Relaxed structures from a DFT study of the aqueous equilibrium [InCl3(H2O)3] ⇌ [InCl3(OH)(H2O)2]⁻ + H⁺

They can include metastable forms and fragments. Learned potentials proposed many of the starting structures.

A dissolved species (3 Cl, 6 H, 1 In and 3 O atoms, singlet), relaxed in B3LYP-D4 in a continuum of water:
13
pbc="F F F"
In 0.755 0.503 -0.018
Cl 2.403 0.045 1.75
Cl 2.153 0.362 -2.036
Cl 0.454 2.933 0.202
O -1.006 0.249 1.471
O -1.108 0.332 -1.395
O 0.342 -1.777 -0.068
H -1.931 0.576 -0.938
H -1.024 0.903 2.19
H 1.14 -2.326 0.014
H -1.01 -0.62 1.909
H -0.09 -2.066 -0.89
H -1.079 0.888 -2.192

A dissolved species (3 Cl, 4 H, 1 In and 2 O atoms, singlet), relaxed in B3LYP-D4 in a continuum of water:
10
pbc="F F F"
In 0.053 0.037 0.092
Cl -0.983 -0.827 -1.897
Cl 2.301 -0.646 0.582
Cl -1.186 1.533 1.503
O 0.905 1.897 -1.026
O -0.721 -1.737 1.389
H 1.517 1.684 -1.752
H 0.229 2.474 -1.422
H -1.691 -1.801 1.441
H -0.424 -2.614 1.09

A dissolved species (3 Cl, 2 H, 1 In and 1 O atoms, singlet), relaxed in B3LYP-D4 in a continuum of water:
7
pbc="F F F"
In 0.664 0.498 -0.151
Cl -0.368 2.59 0.328
Cl 1.214 0.162 -2.442
Cl 2.321 -0.207 1.405
O -0.927 -1.016 0.112
H -1.783 -0.781 -0.291
H -1.121 -1.246 1.04

A dissolved species (3 Cl, 6 H, 1 In and 3 O atoms, singlet), relaxed in B3LYP-D4 in a continuum of water:
13
pbc="F F F"
In 0.752 0.502 -0.007
Cl 2.329 0.172 1.85
Cl 2.213 0.219 -1.964
Cl 0.444 2.943 0.025
O -1.063 0.365 1.43
O -1.045 0.223 -1.449
O 0.336 -1.779 0.087
H -1.868 0.631 -1.13
H -1.091 1.063 2.106
H 1.129 -2.336 0.172
H -1.103 -0.474 1.919
H -0.132 -2.112 -0.698
H -0.902 0.583 -2.341

A dissolved species (3 Cl, 6 H, 1 In and 3 O atoms, singlet), relaxed in B3LYP-D4 in a continuum of water:
13
pbc="F F F"
In -0.604 0.247 -0.008
Cl -0.515 0.066 -2.46
Cl -0.128 0.061 2.404
Cl -2.897 1.113 0.175
O 0.297 2.365 -0.118
O -1.2 -1.99 0.046
O 1.65 -0.379 -0.181
H 0.069 2.944 0.63
H 1.269 2.353 -0.15
H -0.807 -2.496 0.778
H -0.981 -2.488 -0.761
H 1.988 -0.86 0.594
H 1.86 -0.937 -0.949

A dissolved species (3 Cl, 4 H, 1 In and 2 O atoms, singlet), relaxed in B3LYP-D4 in a continuum of water:
10
pbc="F F F"
In -0.1 0.014 -0.032
Cl -1.948 -1.346 0.667
Cl 2.077 -0.507 0.842
Cl -0.314 1.868 -1.543
O 0.154 -1.379 -1.879
O -0.562 1.484 1.716
H -0.502 1.084 2.601
H 0.908 -1.156 -2.453
H 0.025 2.26 1.746
H 0.264 -2.322 -1.665

A dissolved species with 12 outer waters (3 Cl, 30 H, 1 In and 15 O atoms, singlet), relaxed in B3LYP-D4 in a continuum of water:
49
pbc="F F F"
In 1.795 0.142 -0.588
Cl 3.428 -0.112 1.283
Cl 3.354 -0.56 -2.438
Cl 2.085 2.611 -0.827
O 0.041 0.443 0.818
O 0.167 0.234 -2.185
O 1.216 -2.027 -0.316
H -0.647 0.715 -1.87
H 0.095 1.28 1.357
H 0.738 -2.156 0.541
H -0.094 -0.336 1.42
H 0.592 -2.319 -1.033
H 0.479 0.657 -3.031
O -3.109 -2.669 -2.667
H -2.121 -2.673 -2.614
H -3.391 -3.465 -2.191
O -1.949 1.271 -0.913
H -2.728 0.684 -1.091
H -1.46 0.862 -0.166
O -0.39 -2.437 -2.454
H 0.287 -2.753 -3.1
H -0.311 -1.455 -2.496
O 1.341 1.22 -4.385
H 1.064 0.79 -5.21
H 2.194 0.803 -4.163
O 1.022 3.03 4.429
H 0.683 3.047 3.501
H 0.486 3.681 4.907
O 1.792 -2.948 -4.067
H 2.342 -2.287 -3.602
H 2.234 -3.795 -3.901
O -2.051 3.66 0.486
H -2.858 3.711 1.02
H -2.152 2.843 -0.059
O 1.904 -1.415 3.86
H 1.591 -0.686 4.455
H 2.444 -0.973 3.177
O 0.21 2.907 1.817
H -0.63 3.258 1.419
H 0.903 3.133 1.168
O -4.046 -0.353 -1.525
H -4.581 -0.604 -0.756
H -3.722 -1.209 -1.905
O 0.984 0.538 5.55
H 0.953 1.441 5.142
H 0.068 0.345 5.802
O -0.042 -1.901 2.102
H -0.821 -2.359 2.451
H 0.614 -1.814 2.849

A dissolved species (3 Cl, 1 H, 1 In and 1 O atoms, charge -1, singlet), relaxed in B3LYP-D4 in a continuum of water:
6
pbc="F F F"
In -0.149 -0.143 -0.27
Cl -2.399 -0.407 0.586
Cl -0.176 1.704 -1.836
Cl 0.472 -2.159 -1.448
O 1.245 0.114 1.218
H 1.008 0.89 1.751

A dissolved species (3 Cl, 5 H, 1 In and 3 O atoms, charge -1, singlet), relaxed in B3LYP-D4 in a continuum of water:
12
pbc="F F F"
In 0.21 -0.084 -0.181
Cl 2.431 -1.194 -0.365
Cl -0.035 -0.845 2.244
Cl 0.152 0.42 -2.65
O -1.526 1.074 0.067
O -0.935 -2.082 -0.714
O 1.435 1.871 0.331
H -1.802 0.969 0.99
H 0.885 2.512 0.813
H -1.556 -1.971 -1.455
H 2.216 1.729 0.891
H -1.477 -2.399 0.029

A dissolved species (3 Cl, 3 H, 1 In and 2 O atoms, charge -1, singlet), relaxed in B3LYP-D4 in a continuum of water:
9
pbc="F F F"
In -0.106 -0.007 -0.694
Cl -2.526 0.287 -0.725
Cl 0.353 0.508 -3.102
Cl 0.482 -2.377 -0.697
O -0.448 -0.227 1.699
O 1.221 1.381 0.073
H 1.685 1.797 -0.669
H -1.044 -0.953 1.948
H 0.383 -0.411 2.167

A dissolved species (3 Cl, 5 H, 1 In and 3 O atoms, charge -1, singlet), relaxed in B3LYP-D4 in a continuum of water:
12
pbc="F F F"
In 0.537 -0.591 0.428
Cl -0.199 -2.473 -1.026
Cl 3.01 -0.875 0.119
Cl 0.261 -1.794 2.612
O 0.587 1.371 1.172
O -1.807 -0.078 0.428
O 0.44 0.608 -1.672
H -1.959 0.881 0.456
H 1.433 1.508 1.624
H -0.253 0.292 -2.276
H -2.274 -0.389 -0.366
H 0.223 1.54 -1.5

A dissolved species (3 Cl, 3 H, 1 In and 2 O atoms, charge -1, singlet), relaxed in B3LYP-D4 in a continuum of water:
9
pbc="F F F"
In 0.505 0.366 0.644
Cl -1.382 1.878 0.968
Cl 1.979 1.097 -1.158
Cl 1.886 1.017 2.599
O 0.353 -1.626 1.157
O -0.889 -0.449 -1.284
H -0.167 -2.071 0.471
H -1.775 -0.05 -1.266
H -0.508 -0.163 -2.131

A dissolved species (3 Cl, 3 H, 1 In and 2 O atoms, charge -1, singlet), relaxed in B3LYP-D4 in a continuum of water:
9
pbc="F F F"
In 0.386 0.772 -0.253
Cl 0.335 -0.182 -2.499
Cl 1.118 3.074 -0.817
Cl 2.308 0.024 1.048
O -0.508 -1.505 0.351
O -1.346 1.335 0.714
H -1.787 0.529 1.023
H 0.132 -2.009 0.881
H -0.638 -2.039 -0.45

A dissolved species with 12 outer waters (3 Cl, 27 H, 1 In and 14 O atoms, charge -1, singlet), relaxed in B3LYP-D4 in a continuum of water:
45
pbc="F F F"
In 1.485 0.196 -1.868
Cl 0.772 -0.289 -4.17
Cl 1.791 2.656 -2.261
Cl 3.838 -0.343 -1.47
O 0.974 -2.011 -1.407
O 0.223 0.599 -0.26
H 0.093 -0.203 0.27
H 1.241 -2.231 -0.476
H -0.018 -2.071 -1.405
O -2.215 0.698 -1.363
H -2.848 0.911 -0.638
H -1.319 0.713 -0.926
O -1.455 2.872 -2.952
H -0.495 2.865 -2.782
H -1.796 2.121 -2.414
O -1.207 -2.007 1.369
H -0.255 -2.258 1.37
H -1.48 -2.098 0.436
O 1.498 -2.571 1.191
H 1.963 -1.924 1.79
H 1.838 -3.448 1.421
O -0.388 2.485 1.501
H -0.128 1.854 0.774
H -0.881 1.897 2.107
O 2.593 -0.759 2.833
H 3.262 -1.12 3.434
H 3.054 -0.03 2.337
O -1.778 -2.031 -1.458
H -2.028 -1.075 -1.499
H -1.821 -2.349 -2.389
O -1.527 -2.637 -4.151
H -0.786 -2.004 -4.235
H -1.127 -3.504 -4.32
O -1.922 0.33 2.583
H -2.194 0.093 3.482
H -1.625 -0.519 2.162
O 3.783 1.237 1.454
H 3.184 2.02 1.546
H 3.754 0.975 0.516
O 2.136 3.375 1.919
H 1.193 3.064 1.873
H 2.268 3.653 2.837
O -3.828 1.261 0.832
H -4.609 0.689 0.884
H -3.212 0.917 1.525

A dissolved species with 12 outer waters (3 Cl, 29 H, 1 In and 15 O atoms, charge -1, singlet), relaxed in B3LYP-D4 in a continuum of water:
48
pbc="F F F"
In 1.041 -0.267 -1.677
Cl 0.384 -2.287 -3.04
Cl 3.463 -0.365 -2.438
Cl 1.429 -1.73 0.398
O 1.335 1.579 -0.648
O -1.112 0.119 -1.163
O 0.486 0.922 -3.563
H -1.426 0.283 -0.228
H 2.287 1.72 -0.468
H -0.397 0.659 -3.938
H -1.858 -0.317 -1.644
H 0.4 1.872 -3.294
O 0.271 2.158 1.657
H 0.673 1.974 0.742
H 0.358 3.11 1.812
O 4.297 0.837 2.459
H 4.576 1.537 3.068
H 3.361 0.638 2.707
O 0.499 3.381 -2.38
H -0.379 3.683 -2.104
H 0.818 2.78 -1.637
O -0.087 -1.034 4.666
H 0.335 -1.862 4.943
H 0.577 -0.594 4.076
O -1.906 0.17 -4.599
H -2.448 0.93 -4.858
H -2.42 -0.283 -3.891
O -2.243 -3.436 -1.571
H -2.033 -3.335 -0.609
H -1.394 -3.235 -2.014
O -3.181 -1.08 -2.467
H -4.058 -0.838 -2.132
H -2.989 -1.996 -2.126
O 1.645 0.188 2.918
H 1.595 -0.44 2.165
H 1.159 0.982 2.577
O -1.375 -3.173 1.026
H -1.756 -2.585 1.719
H -0.507 -2.768 0.827
O 4.157 1.809 -0.137
H 4.218 1.049 -0.747
H 4.238 1.43 0.77
O -2.028 0.737 1.247
H -2.087 -0.001 1.896
H -1.27 1.298 1.534
O -2.19 -1.402 2.996
H -1.455 -1.31 3.659
H -3.004 -1.506 3.51
